Relaxed surfaces of HfSnO3 (P21/c)

Miller indices refer to the conventional cell with roughly a = 10.2 Å, b = 5.2 Å, c = 5.3 Å, beta = 94.2°. A slab's termination, or an adsorbate's site, needn't be the most stable one. Unless it was free, the lattice is the bulk crystal's, which may come from another functional.

A (100) slab (8 Hf, 24 O and 8 Sn atoms), relaxed in r2SCAN:
40
Lattice="5.2093 0 0 0 5.3297 0 0 0 32.5419" pbc="T T F"
Sn 0.157 0.933 7.487
Sn 2.447 3.598 7.487
O 3.935 2.209 8.426
O 3.879 4.874 8.426
O 1.298 2.342 8.877
O 1.307 5.007 8.877
Hf 2.8 0.97 9.794
Hf 5.014 3.635 9.794
O 4.295 0.027 10.854
O 3.519 2.692 10.854
O 1.69 0.993 11.507
O 0.914 3.658 11.507
Hf 0.193 0.05 12.567
Hf 2.411 2.715 12.567
O 3.913 1.346 13.486
O 3.901 4.011 13.486
O 1.276 1.472 13.933
O 1.329 4.137 13.933
Sn 2.752 0.088 14.87
Sn 5.062 2.753 14.87
Sn 0.148 0.116 17.672
Sn 2.457 2.781 17.672
O 3.934 1.397 18.609
O 3.88 4.062 18.609
O 1.296 1.523 19.056
O 1.308 4.188 19.056
Hf 2.798 0.154 19.975
Hf 5.016 2.819 19.975
O 3.519 1.876 21.035
O 4.295 4.541 21.035
O 1.69 0.177 21.688
O 0.915 2.842 21.688
Hf 2.41 1.899 22.748
Hf 0.195 4.564 22.748
O 3.912 0.527 23.665
O 3.902 3.192 23.665
O 1.274 0.66 24.116
O 1.331 3.325 24.116
Sn 5.052 1.936 25.055
Sn 2.762 4.601 25.055
